Relaxed structures from a DFT study of SiCl2F2 adsorbed on Si-terminated NbSi2(10-12)

They can include metastable forms and reference structures, such as a clean host or a free molecule. Learned potentials proposed many of the starting structures, and made any amorphous part.

A slab (Cl2F2Nb27Si61), relaxed in rev-vdW-DF2 with the first 45 atoms held:
92
Lattice="14.3393 0 0 -4.658 10.7008 0 0 0 25" pbc="T T F"
Si 10.837 1.617 6
Si 6.56 2.243 6.037
Si -0.275 5.184 6
Si 9.787 5.81 6.037
Si 2.952 8.751 6
Si -1.325 9.377 6.037
Si 13.782 0.504 6.487
Si 2.67 4.071 6.487
Si 5.897 7.638 6.487
Nb 8.364 0.541 6.881
Si 4.105 1.081 6.863
Nb 11.592 4.108 6.881
Si 7.332 4.648 6.863
Nb 0.479 7.674 6.881
Si 10.559 8.215 6.863
Nb 0.284 2.986 7.313
Nb 3.511 6.553 7.313
Nb 6.738 10.12 7.313
Nb 1.702 0.082 7.744
Nb 4.929 3.648 7.744
Nb 8.156 7.215 7.744
Si 9.119 3.031 7.763
Si -1.993 6.598 7.763
Si 1.234 10.165 7.763
Si 12.238 1.901 8.138
Si 1.126 5.468 8.138
Si 4.353 9.035 8.138
Si 6.803 2.023 8.588
Si 2.526 2.649 8.626
Si 10.03 5.59 8.588
Si 5.753 6.216 8.626
Si -1.082 9.157 8.588
Si 8.981 9.783 8.626
Si 9.748 0.911 9.076
Si -1.364 4.478 9.076
Si 1.863 8.045 9.076
Nb 4.331 0.947 9.47
Si 0.071 1.487 9.451
Nb 7.558 4.514 9.47
Si 3.298 5.054 9.451
Nb 10.785 8.081 9.47
Si 6.525 8.621 9.451
Nb 10.589 3.393 9.901
Nb -0.523 6.96 9.901
Nb 2.704 10.526 9.901
Nb 12.006 0.493 10.31
Si 5.085 3.424 10.323
Nb 0.894 4.061 10.307
Si 8.312 6.992 10.323
Nb 4.121 7.628 10.309
Si -2.8 10.558 10.323
Si 8.221 2.304 10.712
Si 11.448 5.871 10.712
Si 0.335 9.437 10.712
Si 12.835 3.069 11.181
Si 1.723 6.635 11.179
Si 4.95 10.204 11.182
Si 2.726 2.432 11.257
Si 5.953 5.998 11.256
Si 9.181 9.565 11.257
Si 5.707 1.326 11.71
Si 8.935 4.892 11.71
Si -2.177 8.46 11.71
Nb 0.31 1.384 12.033
Nb 3.538 4.952 12.035
Nb 6.764 8.518 12.036
Si 10.462 1.901 12.216
Si -0.651 5.469 12.217
Si 2.577 9.036 12.216
Nb 3.357 0.204 12.409
Nb 6.584 3.771 12.409
Nb 9.812 7.338 12.41
Si 12.27 0.227 12.947
Nb 7.966 0.887 12.867
Si 1.154 3.8 12.936
Nb 11.194 4.454 12.867
Si 4.381 7.362 12.945
Nb 0.082 8.021 12.867
Si 4.203 2.637 13.21
Si 7.431 6.204 13.207
Si -3.682 9.772 13.209
Si 12.812 2.602 13.576
Si 8.919 3.297 13.606
Si 1.712 6.179 13.574
Si -2.192 6.864 13.608
Si 4.927 9.736 13.577
Si 1.033 10.431 13.607
F 2.566 4.113 16.38
Cl 0.955 1.643 16.528
F 0.033 4.45 16.481
Si 1.229 3.578 17.046
Cl 1.343 3.82 19.046

A slab (Cl2F2Nb27Si61), relaxed in rev-vdW-DF2 with the first 45 atoms held:
92
Lattice="14.3393 0 0 -4.658 10.7008 0 0 0 25" pbc="T T F"
Si 10.837 1.617 6
Si 6.56 2.243 6.037
Si -0.275 5.184 6
Si 9.787 5.81 6.037
Si 2.952 8.751 6
Si -1.325 9.377 6.037
Si 13.782 0.504 6.487
Si 2.67 4.071 6.487
Si 5.897 7.638 6.487
Nb 8.364 0.541 6.881
Si 4.105 1.081 6.863
Nb 11.592 4.108 6.881
Si 7.332 4.648 6.863
Nb 0.479 7.674 6.881
Si 10.559 8.215 6.863
Nb 0.284 2.986 7.313
Nb 3.511 6.553 7.313
Nb 6.738 10.12 7.313
Nb 1.702 0.082 7.744
Nb 4.929 3.648 7.744
Nb 8.156 7.215 7.744
Si 9.119 3.031 7.763
Si -1.993 6.598 7.763
Si 1.234 10.165 7.763
Si 12.238 1.901 8.138
Si 1.126 5.468 8.138
Si 4.353 9.035 8.138
Si 6.803 2.023 8.588
Si 2.526 2.649 8.626
Si 10.03 5.59 8.588
Si 5.753 6.216 8.626
Si -1.082 9.157 8.588
Si 8.981 9.783 8.626
Si 9.748 0.911 9.076
Si -1.364 4.478 9.076
Si 1.863 8.045 9.076
Nb 4.331 0.947 9.47
Si 0.071 1.487 9.451
Nb 7.558 4.514 9.47
Si 3.298 5.054 9.451
Nb 10.785 8.081 9.47
Si 6.525 8.621 9.451
Nb 10.589 3.393 9.901
Nb -0.523 6.96 9.901
Nb 2.704 10.526 9.901
Nb 12.006 0.494 10.307
Si 5.085 3.425 10.323
Nb 0.894 4.061 10.309
Si 8.312 6.991 10.323
Nb 4.121 7.627 10.31
Si -2.8 10.558 10.323
Si 8.221 2.304 10.712
Si 11.448 5.87 10.712
Si 0.336 9.438 10.712
Si 12.835 3.067 11.176
Si 1.723 6.637 11.182
Si 4.95 10.203 11.18
Si 2.725 2.431 11.256
Si 5.953 5.998 11.257
Si 9.179 9.565 11.259
Si 5.708 1.325 11.71
Si 8.935 4.893 11.71
Si -2.177 8.459 11.71
Nb 0.31 1.384 12.035
Nb 3.537 4.951 12.036
Nb 6.764 8.518 12.033
Si 10.462 1.902 12.218
Si -0.65 5.47 12.216
Si 2.578 9.036 12.216
Nb 3.357 0.204 12.409
Nb 6.584 3.771 12.41
Nb 9.812 7.337 12.409
Si 12.264 0.236 12.937
Nb 7.967 0.887 12.866
Si 1.154 3.796 12.945
Nb 11.194 4.455 12.866
Si 4.383 7.361 12.947
Nb 0.081 8.021 12.867
Si 4.203 2.638 13.207
Si 7.431 6.206 13.209
Si -3.679 9.771 13.209
Si 12.834 2.623 13.572
Si 8.919 3.299 13.608
Si 1.7 6.17 13.578
Si -2.194 6.865 13.607
Si 4.93 9.738 13.575
Si 1.035 10.431 13.606
F 13.904 0.757 16.4
Cl 7.826 8.872 16.451
Cl 11.001 1.164 16.716
Si 12.659 0.075 17.107
F 12.934 0.074 18.665

A slab (Cl2F2Nb27Si61), relaxed in rev-vdW-DF2 with the first 45 atoms held:
92
Lattice="14.3393 0 0 -4.658 10.7008 0 0 0 25" pbc="T T F"
Si 10.837 1.617 6
Si 6.56 2.243 6.037
Si -0.275 5.184 6
Si 9.787 5.81 6.037
Si 2.952 8.751 6
Si -1.325 9.377 6.037
Si 13.782 0.504 6.487
Si 2.67 4.071 6.487
Si 5.897 7.638 6.487
Nb 8.364 0.541 6.881
Si 4.105 1.081 6.863
Nb 11.592 4.108 6.881
Si 7.332 4.648 6.863
Nb 0.479 7.674 6.881
Si 10.559 8.215 6.863
Nb 0.284 2.986 7.313
Nb 3.511 6.553 7.313
Nb 6.738 10.12 7.313
Nb 1.702 0.082 7.744
Nb 4.929 3.648 7.744
Nb 8.156 7.215 7.744
Si 9.119 3.031 7.763
Si -1.993 6.598 7.763
Si 1.234 10.165 7.763
Si 12.238 1.901 8.138
Si 1.126 5.468 8.138
Si 4.353 9.035 8.138
Si 6.803 2.023 8.588
Si 2.526 2.649 8.626
Si 10.03 5.59 8.588
Si 5.753 6.216 8.626
Si -1.082 9.157 8.588
Si 8.981 9.783 8.626
Si 9.748 0.911 9.076
Si -1.364 4.478 9.076
Si 1.863 8.045 9.076
Nb 4.331 0.947 9.47
Si 0.071 1.487 9.451
Nb 7.558 4.514 9.47
Si 3.298 5.054 9.451
Nb 10.785 8.081 9.47
Si 6.525 8.621 9.451
Nb 10.589 3.393 9.901
Nb -0.523 6.96 9.901
Nb 2.704 10.526 9.901
Nb 12.006 0.494 10.31
Si 5.085 3.424 10.323
Nb 0.894 4.06 10.308
Si 8.312 6.992 10.323
Nb 4.121 7.628 10.309
Si -2.8 10.558 10.324
Si 8.22 2.304 10.712
Si 11.448 5.871 10.713
Si 0.335 9.438 10.712
Si 12.835 3.07 11.181
Si 1.723 6.635 11.18
Si 4.95 10.204 11.182
Si 2.726 2.431 11.256
Si 5.953 5.998 11.255
Si 9.181 9.565 11.256
Si 5.708 1.326 11.71
Si 8.935 4.893 11.71
Si -2.177 8.46 11.711
Nb 0.31 1.384 12.035
Nb 3.538 4.951 12.033
Nb 6.764 8.518 12.035
Si 10.461 1.901 12.214
Si -0.651 5.468 12.217
Si 2.576 9.036 12.216
Nb 3.357 0.204 12.41
Nb 6.584 3.771 12.409
Nb 9.811 7.338 12.41
Si 12.269 0.223 12.947
Nb 7.966 0.887 12.866
Si 1.156 3.797 12.939
Nb 11.194 4.453 12.866
Si 4.382 7.361 12.945
Nb 0.082 8.021 12.867
Si 4.203 2.639 13.207
Si 7.43 6.204 13.207
Si -3.682 9.773 13.21
Si 12.802 2.593 13.572
Si 8.919 3.296 13.606
Si 1.708 6.175 13.574
Si -2.192 6.864 13.607
Si 4.926 9.735 13.577
Si 1.033 10.431 13.607
F -0.16 4.79 16.395
F 0.189 2.254 16.48
Cl 2.639 3.892 16.658
Si 0.678 3.636 17.083
Cl 0.325 3.653 19.071

A slab (Cl2F2Nb27Si61), relaxed in rev-vdW-DF2 with the first 45 atoms held:
92
Lattice="14.3393 0 0 -4.658 10.7008 0 0 0 25" pbc="T T F"
Si 10.837 1.617 6
Si 6.56 2.243 6.037
Si -0.275 5.184 6
Si 9.787 5.81 6.037
Si 2.952 8.751 6
Si -1.325 9.377 6.037
Si 13.782 0.504 6.487
Si 2.67 4.071 6.487
Si 5.897 7.638 6.487
Nb 8.364 0.541 6.881
Si 4.105 1.081 6.863
Nb 11.592 4.108 6.881
Si 7.332 4.648 6.863
Nb 0.479 7.674 6.881
Si 10.559 8.215 6.863
Nb 0.284 2.986 7.313
Nb 3.511 6.553 7.313
Nb 6.738 10.12 7.313
Nb 1.702 0.082 7.744
Nb 4.929 3.648 7.744
Nb 8.156 7.215 7.744
Si 9.119 3.031 7.763
Si -1.993 6.598 7.763
Si 1.234 10.165 7.763
Si 12.238 1.901 8.138
Si 1.126 5.468 8.138
Si 4.353 9.035 8.138
Si 6.803 2.023 8.588
Si 2.526 2.649 8.626
Si 10.03 5.59 8.588
Si 5.753 6.216 8.626
Si -1.082 9.157 8.588
Si 8.981 9.783 8.626
Si 9.748 0.911 9.076
Si -1.364 4.478 9.076
Si 1.863 8.045 9.076
Nb 4.331 0.947 9.47
Si 0.071 1.487 9.451
Nb 7.558 4.514 9.47
Si 3.298 5.054 9.451
Nb 10.785 8.081 9.47
Si 6.525 8.621 9.451
Nb 10.589 3.393 9.901
Nb -0.523 6.96 9.901
Nb 2.704 10.526 9.901
Nb 12.006 0.494 10.31
Si 5.085 3.424 10.323
Nb 0.894 4.061 10.309
Si 8.312 6.992 10.323
Nb 4.121 7.628 10.309
Si -2.801 10.558 10.324
Si 8.221 2.304 10.712
Si 11.447 5.871 10.712
Si 0.335 9.437 10.712
Si 12.835 3.07 11.18
Si 1.723 6.635 11.18
Si 4.95 10.204 11.182
Si 2.724 2.431 11.257
Si 5.953 5.998 11.256
Si 9.181 9.565 11.257
Si 5.71 1.324 11.708
Si 8.935 4.893 11.71
Si -2.177 8.46 11.711
Nb 0.31 1.384 12.035
Nb 3.537 4.951 12.034
Nb 6.764 8.518 12.035
Si 10.461 1.901 12.213
Si -0.651 5.468 12.218
Si 2.576 9.036 12.216
Nb 3.357 0.204 12.409
Nb 6.585 3.771 12.409
Nb 9.811 7.338 12.411
Si 12.268 0.223 12.948
Nb 7.967 0.887 12.867
Si 1.153 3.798 12.942
Nb 11.194 4.453 12.865
Si 4.382 7.362 12.945
Nb 0.082 8.021 12.867
Si 4.209 2.638 13.202
Si 7.43 6.205 13.207
Si -3.681 9.774 13.21
Si 12.802 2.593 13.571
Si 8.92 3.296 13.606
Si 1.71 6.176 13.575
Si -2.194 6.865 13.607
Si 4.927 9.736 13.577
Si 1.033 10.432 13.607
F 0.163 1.95 16.428
Cl 2.726 3.406 16.599
Cl -0.291 4.855 16.702
Si 0.792 3.211 17.157
F 0.719 2.945 18.715

A slab (Cl2F2Nb27Si61), relaxed in rev-vdW-DF2 with the first 45 atoms held:
92
Lattice="14.3393 0 0 -4.658 10.7008 0 0 0 25" pbc="T T F"
Si 10.837 1.617 6
Si 6.56 2.243 6.037
Si -0.275 5.184 6
Si 9.787 5.81 6.037
Si 2.952 8.751 6
Si -1.325 9.377 6.037
Si 13.782 0.504 6.487
Si 2.67 4.071 6.487
Si 5.897 7.638 6.487
Nb 8.364 0.541 6.881
Si 4.105 1.081 6.863
Nb 11.592 4.108 6.881
Si 7.332 4.648 6.863
Nb 0.479 7.674 6.881
Si 10.559 8.215 6.863
Nb 0.284 2.986 7.313
Nb 3.511 6.553 7.313
Nb 6.738 10.12 7.313
Nb 1.702 0.082 7.744
Nb 4.929 3.648 7.744
Nb 8.156 7.215 7.744
Si 9.119 3.031 7.763
Si -1.993 6.598 7.763
Si 1.234 10.165 7.763
Si 12.238 1.901 8.138
Si 1.126 5.468 8.138
Si 4.353 9.035 8.138
Si 6.803 2.023 8.588
Si 2.526 2.649 8.626
Si 10.03 5.59 8.588
Si 5.753 6.216 8.626
Si -1.082 9.157 8.588
Si 8.981 9.783 8.626
Si 9.748 0.911 9.076
Si -1.364 4.478 9.076
Si 1.863 8.045 9.076
Nb 4.331 0.947 9.47
Si 0.071 1.487 9.451
Nb 7.558 4.514 9.47
Si 3.298 5.054 9.451
Nb 10.785 8.081 9.47
Si 6.525 8.621 9.451
Nb 10.589 3.393 9.901
Nb -0.523 6.96 9.901
Nb 2.704 10.526 9.901
Nb 12.006 0.494 10.309
Si 5.084 3.424 10.324
Nb 0.894 4.06 10.31
Si 8.312 6.991 10.323
Nb 4.121 7.627 10.308
Si -2.8 10.559 10.324
Si 8.22 2.303 10.712
Si 11.448 5.871 10.712
Si 0.335 9.438 10.712
Si 12.835 3.07 11.182
Si 1.723 6.637 11.18
Si 4.95 10.203 11.182
Si 2.727 2.431 11.257
Si 5.952 5.998 11.255
Si 9.18 9.565 11.255
Si 5.708 1.325 11.711
Si 8.937 4.891 11.707
Si -2.177 8.46 11.71
Nb 0.31 1.384 12.035
Nb 3.537 4.951 12.035
Nb 6.765 8.518 12.034
Si 10.461 1.902 12.216
Si -0.651 5.468 12.213
Si 2.576 9.035 12.217
Nb 3.357 0.204 12.41
Nb 6.584 3.771 12.409
Nb 9.812 7.338 12.409
Si 12.267 0.227 12.945
Nb 7.967 0.887 12.867
Si 1.157 3.789 12.948
Nb 11.194 4.454 12.867
Si 4.382 7.362 12.94
Nb 0.081 8.02 12.866
Si 4.204 2.639 13.21
Si 7.435 6.205 13.202
Si -3.682 9.771 13.207
Si 12.811 2.601 13.577
Si 8.918 3.299 13.607
Si 1.687 6.158 13.571
Si -2.192 6.863 13.606
Si 4.93 9.736 13.578
Si 1.035 10.43 13.607
F 3.431 5.421 16.377
F 3.201 7.969 16.482
Cl 5.959 6.93 16.615
Si 3.998 6.731 17.066
Cl 3.687 6.617 19.058
